Relaxed structures from a DFT study of B on Si's site next to B on Si's site in SiC (P63mc)

They can include metastable forms and reference structures, such as a clean host or a free molecule. Learned potentials proposed many of the starting structures, and made any amorphous part.

A periodic cell (B2C200Si198, charge -1, net moment 1 μB), relaxed in DD-r2SCAN (15.1% exact exchange):
400
Lattice="15.3472 0 0 -7.6736 13.291 0 0 0 20.0951" pbc="T T T"
Si 3.072 0 0.006
Si 6.137 0.001 0.006
Si 9.206 0.002 0.002
Si 12.278 0.001 0.002
Si -1.531 2.658 0.001
Si 1.54 2.654 0.002
Si 4.605 2.672 0.04
Si 7.667 2.66 0.004
Si 10.741 2.659 0.002
Si -3.066 5.315 0.003
Si 0.017 5.314 0.01
Si 3.103 5.296 0.035
Si 6.115 5.301 0.049
Si 9.199 5.314 0.008
Si -1.523 7.969 0.011
Si 1.572 7.96 0.045
Si 4.57 7.959 0.043
Si 7.656 7.961 0.015
Si 10.741 7.97 0.006
Si -3.068 10.629 0.005
Si 0.005 10.627 0.006
Si 3.069 10.634 0.004
Si 6.132 10.623 0.005
Si 9.205 10.626 0.005
Si 7.673 13.286 0.001
C 3.073 0.007 1.886
C 6.136 0.008 1.886
C 9.207 0.005 1.885
C 12.278 0.004 1.885
C 1.53 2.642 1.881
C -1.532 2.66 1.884
C 4.607 2.738 1.915
C 7.672 2.659 1.883
C 10.742 2.66 1.884
C 3.208 5.062 1.88
C -3.064 5.315 1.886
C 0.032 5.316 1.889
C 6.039 5.257 1.924
C 9.19 5.312 1.888
C 1.653 7.934 1.943
C 4.478 7.931 1.941
C -1.505 7.967 1.893
C 7.628 7.952 1.894
C 10.739 7.969 1.888
C -3.068 10.629 1.888
C 0.007 10.627 1.888
C 3.069 10.645 1.886
C 6.127 10.62 1.887
C 9.201 10.625 1.887
C 7.669 13.282 1.884
Si 0.001 1.768 2.511
Si 3.092 1.804 2.508
Si 6.12 1.806 2.51
Si 9.201 1.78 2.511
Si 12.278 1.778 2.512
Si -1.518 4.435 2.513
Si 1.577 4.419 2.518
B 4.617 4.425 2.509
Si 7.621 4.434 2.51
Si 10.734 4.434 2.512
Si 6.054 7.036 2.525
Si -3.059 7.087 2.514
Si 0.058 7.084 2.527
Si 9.185 7.082 2.512
Si -4.607 9.743 2.513
Si -1.529 9.742 2.515
Si 1.55 9.745 2.521
Si 4.587 9.738 2.52
Si 7.659 9.73 2.514
Si -6.137 12.406 2.512
Si -3.069 12.409 2.511
Si -0.001 12.411 2.514
Si 3.068 12.413 2.513
Si 6.134 12.399 2.514
B 3.072 7.43 2.631
C 4.608 4.434 4.277
C 3.068 7.14 4.262
C 0.001 1.775 4.401
C 3.068 1.776 4.398
C 6.139 1.778 4.399
C 9.208 1.776 4.402
C 12.278 1.776 4.403
C -1.532 4.434 4.402
C 1.534 4.435 4.396
C 7.672 4.431 4.401
C 10.742 4.434 4.402
C -3.069 7.091 4.403
C 0.002 7.09 4.41
C 6.132 7.088 4.408
C 9.204 7.089 4.402
C -4.605 9.748 4.403
C -1.534 9.749 4.404
C 7.67 9.747 4.404
C 1.532 9.761 4.406
C 4.604 9.76 4.405
C -6.139 12.406 4.402
C -3.07 12.407 4.402
C -0.002 12.411 4.403
C 3.069 12.412 4.404
C 6.139 12.409 4.403
Si 3.1 5.339 4.909
Si 0.002 0.004 5.021
Si 3.07 0.01 5.016
Si 6.136 0.012 5.017
Si 9.206 0.006 5.022
Si 12.278 0.005 5.022
Si -1.532 2.662 5.02
Si 1.541 2.666 5.014
Si 4.602 2.697 4.975
Si 7.668 2.664 5.017
Si 10.741 2.662 5.021
Si -3.069 5.318 5.02
Si 0.008 5.317 5.019
Si 6.11 5.302 4.981
Si 9.2 5.315 5.017
Si -1.532 7.975 5.021
Si 1.545 7.976 4.996
Si 4.596 7.974 4.994
Si 7.663 7.97 5.016
Si 10.739 7.974 5.02
Si -3.07 10.636 5.021
Si -0.001 10.641 5.022
Si 3.069 10.64 5.025
Si 6.138 10.637 5.022
Si 9.206 10.634 5.02
C 3.076 5.336 6.845
C 0 0.004 6.907
C 3.069 0.004 6.903
C 6.137 0.005 6.904
C 9.207 0.004 6.908
C 12.278 0.004 6.908
C -1.535 2.661 6.907
C 1.535 2.664 6.901
C 4.603 2.671 6.882
C 7.673 2.661 6.905
C 10.743 2.661 6.907
C -3.069 5.319 6.907
C 0.001 5.319 6.904
C 6.132 5.315 6.886
C 9.207 5.318 6.905
C -4.605 7.976 6.906
C -1.535 7.977 6.906
C 1.541 7.978 6.89
C 4.597 7.978 6.89
C 7.671 7.976 6.904
C -6.14 10.635 6.906
C -3.07 10.635 6.907
C -0.001 10.638 6.907
C 3.069 10.639 6.909
C 6.138 10.637 6.907
Si 1.537 0.893 7.53
Si 4.602 0.9 7.52
Si 7.671 0.891 7.532
Si 10.742 0.89 7.535
Si 13.813 0.89 7.534
Si 0.002 3.548 7.53
Si 9.205 3.547 7.532
Si 12.278 3.547 7.534
Si 3.074 3.563 7.501
Si 6.134 3.55 7.521
Si -1.533 6.204 7.532
Si 1.545 6.205 7.509
Si 4.601 6.204 7.509
Si 7.665 6.2 7.521
Si 10.741 6.204 7.532
Si -3.07 8.863 7.533
Si 0.004 8.862 7.526
Si 3.07 8.862 7.526
Si 6.134 8.86 7.524
Si 9.205 8.861 7.532
Si -4.605 11.523 7.532
Si -1.537 11.524 7.533
Si 1.534 11.523 7.535
Si 4.604 11.522 7.535
Si 7.674 11.522 7.534
C 1.535 0.889 9.423
C 4.603 0.892 9.417
C 7.673 0.888 9.425
C 10.743 0.888 9.427
C 13.812 0.888 9.426
C 0 3.547 9.422
C 6.138 3.547 9.418
C 9.208 3.546 9.425
C 12.278 3.546 9.426
C 3.07 3.553 9.406
C -1.534 6.204 9.424
C 1.538 6.204 9.41
C 4.603 6.205 9.411
C 7.671 6.203 9.418
C 10.742 6.204 9.425
C -3.07 8.862 9.426
C 0.002 8.862 9.42
C 3.069 8.863 9.421
C 6.136 8.862 9.42
C 9.207 8.862 9.425
C -4.605 11.521 9.425
C -1.536 11.521 9.425
C 1.534 11.521 9.426
C 4.604 11.521 9.426
C 7.674 11.521 9.426
Si 0.001 0.002 10.045
Si 3.07 0.004 10.042
Si 6.137 0.004 10.042
Si 9.207 0.002 10.046
Si 12.278 0.002 10.047
Si -1.534 2.661 10.045
Si 1.538 2.664 10.037
Si 4.602 2.664 10.035
Si 7.671 2.661 10.042
Si 10.742 2.661 10.046
Si -3.069 5.319 10.046
Si 0.003 5.319 10.039
Si 3.071 5.32 10.035
Si 6.136 5.318 10.037
Si 9.206 5.318 10.043
Si -4.605 7.976 10.046
Si -1.534 7.976 10.044
Si 1.536 7.974 10.039
Si 4.603 7.974 10.039
Si 7.671 7.974 10.041
Si -6.139 10.634 10.045
Si -3.07 10.635 10.046
Si 0 10.634 10.044
Si 3.069 10.634 10.045
Si 6.138 10.633 10.044
C 0 0 11.931
C 3.07 0.001 11.928
C 6.138 0.001 11.929
C 9.208 0.001 11.932
C 12.278 0.001 11.932
C -1.534 2.66 11.931
C 1.536 2.66 11.925
C 4.603 2.66 11.924
C 7.673 2.66 11.929
C 10.743 2.66 11.932
C -3.069 5.318 11.932
C 0.002 5.318 11.927
C 3.07 5.318 11.924
C 6.138 5.317 11.926
C 9.207 5.318 11.93
C -4.605 7.975 11.932
C -1.534 7.975 11.931
C 1.535 7.974 11.927
C 4.604 7.974 11.927
C 7.673 7.975 11.929
C -6.139 10.633 11.932
C -3.07 10.633 11.932
C 0 10.632 11.931
C 3.069 10.633 11.931
C 6.139 10.632 11.93
Si 0.002 1.773 12.557
Si 3.07 1.773 12.556
Si 6.137 1.773 12.557
Si 9.207 1.773 12.56
Si 12.278 1.773 12.56
Si -1.533 4.432 12.56
Si 1.536 4.432 12.557
Si 4.603 4.431 12.556
Si 7.672 4.432 12.558
Si 10.742 4.432 12.561
Si -3.069 7.09 12.562
Si 0.001 7.089 12.56
Si 3.069 7.088 12.558
Si 6.138 7.088 12.558
Si 9.207 7.089 12.561
Si -4.604 9.747 12.561
Si -1.535 9.747 12.561
Si 1.534 9.745 12.56
Si 4.604 9.745 12.559
Si 7.673 9.746 12.561
Si -6.138 12.405 12.56
Si -3.07 12.406 12.56
Si -0.001 12.405 12.56
Si 3.069 12.405 12.56
Si 6.139 12.404 12.56
C 0 1.771 14.448
C 3.07 1.771 14.448
C 6.139 1.771 14.448
C 1.536 4.43 14.449
C 4.604 4.429 14.448
C 7.673 4.43 14.45
C 3.069 7.087 14.449
C 9.208 1.772 14.45
C 12.278 1.772 14.45
C -1.533 4.431 14.452
C 10.743 4.431 14.452
C -3.068 7.089 14.453
C 0.001 7.088 14.452
C 6.138 7.087 14.45
C 9.207 7.089 14.453
C -4.604 9.746 14.452
C -1.534 9.745 14.453
C 1.535 9.744 14.452
C 4.604 9.745 14.45
C 7.673 9.744 14.453
C -6.138 12.403 14.451
C -3.069 12.403 14.451
C -0.001 12.403 14.452
C 3.069 12.404 14.45
C 6.139 12.402 14.451
Si 3.07 -0.001 15.074
Si 6.138 -0.001 15.074
Si 9.208 -0.001 15.073
Si 12.278 -0.001 15.072
Si -1.533 2.658 15.072
Si 1.535 2.657 15.071
Si 4.605 2.657 15.072
Si 7.672 2.658 15.073
Si 10.743 2.658 15.073
Si -3.068 5.316 15.075
Si 0.004 5.316 15.077
Si 3.071 5.315 15.075
Si 6.137 5.315 15.075
Si 9.206 5.316 15.076
Si -4.605 7.974 15.076
Si -1.532 7.974 15.078
Si 1.536 7.971 15.077
Si 4.604 7.972 15.075
Si 7.671 7.972 15.079
Si -3.069 10.631 15.075
Si 0.001 10.63 15.077
Si 3.069 10.631 15.074
Si 6.138 10.629 15.076
Si 9.208 10.631 15.075
Si -7.673 13.289 15.072
C -1.533 2.657 16.956
C 1.535 2.654 16.953
C 4.606 2.655 16.952
C 7.672 2.657 16.956
C 10.743 2.658 16.956
C -3.068 5.316 16.958
C 0.006 5.316 16.963
C 3.072 5.312 16.958
C 6.136 5.314 16.957
C 9.205 5.316 16.96
C -1.53 7.973 16.964
C 1.538 7.968 16.962
C 4.602 7.971 16.958
C 7.668 7.97 16.965
C 10.742 7.973 16.961
C -3.069 10.63 16.959
C 0.002 10.627 16.963
C 3.069 10.631 16.957
C 6.137 10.627 16.962
C 9.207 10.629 16.959
C -4.603 13.289 16.958
C -1.535 13.289 16.958
C 1.535 13.29 16.956
C 4.604 13.29 16.956
C 7.673 13.287 16.956
Si 1.535 0.883 17.586
Si 4.605 0.888 17.595
Si 7.673 0.886 17.587
Si 10.743 0.885 17.586
Si 13.813 0.885 17.585
Si 0.003 3.542 17.588
Si 3.072 3.539 17.587
Si 6.136 3.543 17.593
Si 9.206 3.543 17.588
Si 12.279 3.543 17.586
Si -1.53 6.199 17.592
Si 1.546 6.197 17.604
Si 4.605 6.199 17.597
Si 7.666 6.196 17.6
Si 10.742 6.2 17.59
Si -3.067 8.857 17.592
Si 0.01 8.853 17.602
Si 3.07 8.857 17.592
Si 6.13 8.852 17.601
Si 9.204 8.856 17.593
Si -4.604 11.516 17.589
Si -1.534 11.516 17.59
Si 1.535 11.518 17.588
Si 4.603 11.517 17.588
Si 7.672 11.514 17.588
C 1.534 0.879 19.474
C 4.605 0.89 19.485
C 7.673 0.885 19.475
C 10.743 0.886 19.475
C 13.813 0.885 19.474
C 0.004 3.542 19.475
C 3.072 3.53 19.465
C 6.136 3.542 19.475
C 9.207 3.542 19.475
C 12.279 3.543 19.475
C -1.526 6.198 19.48
C 1.558 6.193 19.501
C 4.605 6.202 19.48
C 7.66 6.191 19.49
C 10.742 6.198 19.479
C 0.021 8.847 19.498
C 6.118 8.848 19.497
C -3.065 8.854 19.482
C 3.07 8.865 19.476
C 9.2 8.852 19.483
C -4.605 11.514 19.478
C -1.532 11.514 19.479
C 1.535 11.52 19.476
C 4.603 11.52 19.476
C 7.669 11.512 19.477

A periodic cell (B2C200Si198, charge -2), relaxed in DD-r2SCAN (15.1% exact exchange):
400
Lattice="15.3472 0 0 -7.6736 13.291 0 0 0 20.0951" pbc="T T T"
Si 0.002 0.002 0.004
Si 3.073 0.01 0.01
Si 6.135 0.008 0.009
Si 9.206 -0.001 0.003
Si -1.531 2.661 0.003
Si 1.544 2.67 0.013
Si 7.666 2.663 0.007
Si 10.741 2.659 0.003
Si -3.067 5.318 0.005
Si 0.015 5.319 0.013
Si 9.197 5.317 0.009
Si -1.525 7.973 0.01
Si 7.659 7.966 0.015
Si 10.741 7.974 0.006
Si -3.068 10.634 0.006
Si 0.004 10.626 0.009
Si 3.069 10.624 0.007
Si 6.133 10.624 0.009
Si 9.206 10.632 0.006
Si 4.604 13.289 0.003
Si 4.6 2.691 0.053
Si 3.094 5.331 0.099
Si 6.111 5.307 0.053
Si 1.56 7.955 0.053
Si 4.582 7.955 0.053
C -0.001 0.002 1.886
C 3.074 0.019 1.889
C 6.134 0.016 1.888
C 9.208 0 1.885
C 12.277 -0.001 1.885
C -1.533 2.659 1.885
C 1.541 2.677 1.887
C 7.672 2.66 1.884
C 10.742 2.658 1.885
C 4.597 2.777 1.924
C -3.068 5.315 1.886
C 0.019 5.313 1.887
C 6.042 5.263 1.924
C 9.189 5.312 1.888
C 1.634 7.91 1.924
C 4.509 7.918 1.924
C -1.517 7.97 1.889
C 7.643 7.957 1.891
C 10.74 7.972 1.887
C -3.068 10.634 1.887
C 0.012 10.621 1.888
C 3.07 10.631 1.884
C 6.126 10.619 1.888
C 9.204 10.632 1.887
C 3.17 5.375 1.969
Si 0.013 1.786 2.511
Si 3.094 1.825 2.508
Si 6.107 1.822 2.508
Si 9.199 1.775 2.51
Si 12.279 1.773 2.511
Si -1.517 4.435 2.511
Si 7.616 4.436 2.509
Si 10.733 4.433 2.511
Si 1.615 4.477 2.508
B 4.584 4.477 2.51
B 3.099 7.049 2.51
Si 6.06 7.043 2.509
Si -3.06 7.088 2.511
Si 0.058 7.084 2.508
Si 9.188 7.084 2.51
Si -4.606 9.746 2.511
Si -1.526 9.742 2.51
Si 1.562 9.695 2.508
Si 4.58 9.695 2.509
Si 7.659 9.732 2.51
Si -6.135 12.414 2.511
Si -3.069 12.415 2.51
Si -0.001 12.404 2.511
Si 3.068 12.396 2.51
Si 6.135 12.395 2.511
C 4.606 4.434 4.288
C 3.074 7.089 4.288
C 0.001 1.774 4.402
C 3.068 1.776 4.4
C 6.139 1.775 4.4
C 9.208 1.772 4.402
C 12.278 1.773 4.402
C -1.533 4.431 4.402
C 1.536 4.431 4.4
C 7.672 4.429 4.401
C 10.742 4.431 4.402
C -3.068 7.089 4.402
C 0.003 7.086 4.4
C 6.135 7.087 4.4
C 9.206 7.088 4.402
C -4.605 9.747 4.402
C -1.534 9.746 4.402
C 1.537 9.746 4.4
C 4.602 9.747 4.401
C 7.672 9.745 4.402
C -6.138 12.406 4.402
C -3.07 12.407 4.402
C -0.001 12.405 4.402
C 3.069 12.405 4.402
C 6.139 12.404 4.402
Si 3.099 5.334 4.934
Si 0 0.002 5.017
Si 3.07 0.011 5.014
Si 6.138 0.009 5.013
Si 9.207 0 5.017
Si -1.532 2.66 5.018
Si 1.541 2.67 5.011
Si 4.603 2.7 4.974
Si 7.667 2.663 5.014
Si 10.741 2.659 5.018
Si -3.068 5.316 5.017
Si 0.013 5.316 5.011
Si 6.106 5.304 4.976
Si 9.199 5.314 5.014
Si -1.525 7.97 5.014
Si 1.57 7.953 4.974
Si 4.576 7.953 4.976
Si 7.659 7.967 5.011
Si 10.741 7.972 5.017
Si -3.067 10.634 5.017
Si 0.008 10.628 5.013
Si 3.07 10.626 5.014
Si 6.131 10.626 5.014
Si 9.205 10.632 5.017
Si 4.603 13.29 5.018
C 0 0 6.906
C 3.069 0.002 6.904
C 6.139 0.002 6.903
C 9.208 0 6.906
C 12.278 0 6.907
C -1.535 2.659 6.906
C 1.535 2.66 6.903
C 4.604 2.667 6.886
C 7.674 2.658 6.905
C 10.743 2.659 6.907
C -3.069 5.317 6.906
C 0.001 5.316 6.903
C 3.076 5.32 6.87
C 6.133 5.313 6.888
C 9.207 5.316 6.904
C -4.604 7.975 6.905
C -1.533 7.974 6.904
C 1.542 7.971 6.886
C 4.598 7.972 6.888
C 7.672 7.974 6.902
C -6.139 10.633 6.905
C -3.069 10.633 6.905
C 0.001 10.632 6.903
C 3.069 10.633 6.905
C 6.138 10.633 6.904
Si 1.536 0.891 7.528
Si 4.604 0.898 7.519
Si 7.672 0.888 7.529
Si 10.742 0.886 7.532
Si 13.813 0.887 7.531
Si 0.004 3.547 7.528
Si 6.133 3.549 7.519
Si 9.205 3.545 7.53
Si 12.278 3.545 7.531
Si 3.074 3.556 7.51
Si -1.53 6.202 7.528
Si 1.547 6.201 7.51
Si 4.6 6.2 7.51
Si 7.664 6.198 7.519
Si 10.741 6.202 7.53
Si -3.067 8.86 7.529
Si 0.01 8.855 7.519
Si 3.07 8.854 7.519
Si 6.13 8.855 7.519
Si 9.204 8.859 7.529
Si -4.604 11.521 7.529
Si -1.533 11.52 7.528
Si 1.536 11.517 7.529
Si 4.603 11.517 7.53
Si 7.672 11.518 7.53
C 1.535 0.887 9.423
C 4.604 0.889 9.418
C 7.673 0.886 9.424
C 10.743 0.886 9.426
C 13.812 0.886 9.425
C 0 3.545 9.423
C 3.07 3.547 9.414
C 6.138 3.545 9.419
C 9.208 3.544 9.425
C 12.278 3.545 9.425
C -1.534 6.203 9.424
C 1.537 6.202 9.414
C 4.604 6.203 9.415
C 7.672 6.202 9.419
C 10.743 6.203 9.424
C -3.069 8.861 9.424
C 0.002 8.86 9.418
C 3.069 8.86 9.419
C 6.137 8.86 9.419
C 9.208 8.861 9.424
C -4.604 11.52 9.424
C -1.535 11.519 9.423
C 1.535 11.519 9.424
C 4.604 11.519 9.425
C 7.673 11.519 9.424
Si 0.001 0 10.044
Si 3.07 0.002 10.041
Si 6.137 0.002 10.041
Si 9.207 0 10.044
Si 12.278 -0.001 10.045
Si -1.533 2.659 10.044
Si 1.538 2.661 10.039
Si 4.603 2.662 10.038
Si 7.671 2.66 10.042
Si 10.742 2.659 10.045
Si -3.069 5.317 10.044
Si 0.004 5.318 10.039
Si 3.071 5.317 10.036
Si 6.136 5.317 10.038
Si 9.206 5.317 10.042
Si -4.605 7.975 10.044
Si -1.532 7.975 10.041
Si 1.537 7.972 10.038
Si 4.603 7.972 10.038
Si 7.671 7.973 10.039
Si -6.139 10.633 10.044
Si -3.069 10.633 10.043
Si 0 10.631 10.041
Si 3.069 10.63 10.042
Si 6.138 10.63 10.042
C 0 0 11.931
C 3.07 0.001 11.929
C 6.138 0.001 11.929
C 9.208 0 11.931
C 12.278 0 11.931
C -1.534 2.659 11.931
C 1.536 2.659 11.928
C 4.603 2.659 11.927
C 7.673 2.659 11.93
C 10.743 2.659 11.931
C -3.069 5.317 11.931
C 0.001 5.317 11.928
C 3.069 5.317 11.927
C 6.138 5.317 11.928
C 9.207 5.317 11.93
C -4.604 7.975 11.931
C -1.534 7.975 11.929
C 1.535 7.974 11.927
C 4.604 7.974 11.927
C 7.673 7.974 11.928
C -6.139 10.633 11.931
C -3.07 10.633 11.931
C 0 10.632 11.929
C 3.069 10.632 11.93
C 6.139 10.632 11.93
Si 0.002 1.773 12.56
Si 3.07 1.774 12.56
Si 6.137 1.773 12.56
Si 9.207 1.773 12.56
Si 12.278 1.773 12.56
Si -1.533 4.432 12.56
Si 1.536 4.431 12.559
Si 4.603 4.431 12.559
Si 7.672 4.431 12.559
Si 10.742 4.432 12.56
Si -3.069 7.089 12.56
Si 0.001 7.089 12.56
Si 3.069 7.088 12.559
Si 6.138 7.088 12.559
Si 9.207 7.089 12.56
Si -4.604 9.747 12.561
Si -1.534 9.747 12.56
Si 1.535 9.745 12.56
Si 4.604 9.745 12.559
Si 7.673 9.746 12.56
Si -6.138 12.406 12.56
Si -3.07 12.406 12.56
Si -0.001 12.405 12.56
Si 3.069 12.404 12.56
Si 6.139 12.404 12.56
C 4.604 4.431 14.45
C 3.069 7.088 14.45
C 0.001 1.773 14.451
C 3.07 1.773 14.451
C 6.137 1.773 14.451
C 9.207 1.773 14.45
C 12.278 1.773 14.45
C -1.534 4.432 14.451
C 1.535 4.431 14.45
C 7.672 4.431 14.45
C 10.742 4.432 14.451
C -3.069 7.09 14.452
C 0 7.089 14.451
C 6.138 7.088 14.45
C 9.207 7.089 14.452
C -4.604 9.747 14.451
C -1.535 9.747 14.451
C 1.534 9.745 14.451
C 4.604 9.746 14.45
C 7.673 9.746 14.452
C -6.138 12.405 14.452
C -3.07 12.405 14.451
C -0.001 12.404 14.452
C 3.069 12.404 14.45
C 6.139 12.404 14.451
Si 0.001 0 15.075
Si 3.07 0.002 15.078
Si 6.137 0.001 15.077
Si 9.207 0 15.074
Si 12.278 0 15.074
Si -1.534 2.659 15.075
Si 1.537 2.661 15.079
Si 4.603 2.661 15.079
Si 7.672 2.659 15.076
Si 10.742 2.659 15.074
Si -3.069 5.317 15.075
Si 0.003 5.318 15.079
Si 3.07 5.317 15.08
Si 6.137 5.317 15.079
Si 9.206 5.317 15.077
Si -4.605 7.975 15.076
Si -1.533 7.975 15.078
Si 1.536 7.973 15.079
Si 4.603 7.973 15.079
Si 7.671 7.973 15.08
Si -6.139 10.633 15.076
Si -3.069 10.633 15.076
Si 0 10.631 15.077
Si 3.069 10.631 15.076
Si 6.138 10.631 15.077
C 0.001 0 16.957
C 3.071 0.002 16.961
C 6.136 0.002 16.96
C 9.208 0 16.956
C 12.278 0 16.956
C -1.534 2.659 16.956
C 1.538 2.661 16.961
C 4.602 2.662 16.96
C 7.672 2.659 16.957
C 10.742 2.659 16.956
C -3.069 5.317 16.958
C 0.004 5.318 16.961
C 3.071 5.318 16.958
C 6.136 5.316 16.958
C 9.205 5.317 16.96
C -4.605 7.975 16.959
C -1.532 7.975 16.961
C 1.537 7.971 16.96
C 4.602 7.973 16.958
C 7.67 7.973 16.963
C -6.139 10.632 16.959
C -3.069 10.633 16.959
C 0 10.63 16.96
C 3.069 10.631 16.957
C 6.138 10.63 16.96
Si 1.536 0.89 17.593
Si 4.603 0.896 17.602
Si 7.672 0.888 17.59
Si 10.742 0.886 17.587
Si 13.813 0.887 17.588
Si 0.003 3.546 17.593
Si 6.135 3.547 17.599
Si 9.206 3.545 17.59
Si 12.278 3.545 17.588
Si 3.072 3.554 17.609
Si -1.531 6.202 17.593
Si 1.544 6.2 17.609
Si 4.601 6.201 17.606
Si 7.664 6.199 17.602
Si 10.741 6.202 17.591
Si -3.068 8.86 17.592
Si 0.008 8.856 17.602
Si 3.07 8.856 17.599
Si 6.131 8.855 17.602
Si 9.204 8.859 17.593
Si -4.604 11.521 17.592
Si -1.534 11.52 17.593
Si 1.535 11.517 17.59
Si 4.603 11.517 17.59
Si 7.672 11.518 17.591
C 1.535 0.89 19.478
C 4.604 0.902 19.49
C 7.674 0.887 19.476
C 10.743 0.886 19.475
C 13.812 0.887 19.475
C 0.001 3.545 19.476
C 6.137 3.546 19.478
C 9.207 3.544 19.475
C 12.278 3.544 19.475
C 3.071 3.56 19.492
C -1.531 6.201 19.478
C 1.549 6.196 19.492
C 4.603 6.202 19.48
C 7.661 6.195 19.489
C 10.74 6.201 19.478
C -3.068 8.859 19.479
C 0.013 8.853 19.49
C 3.07 8.859 19.478
C 6.126 8.854 19.489
C 9.203 8.858 19.48
C -4.605 11.522 19.479
C -1.533 11.52 19.48
C 1.535 11.519 19.476
C 4.603 11.519 19.475
C 7.67 11.518 19.478
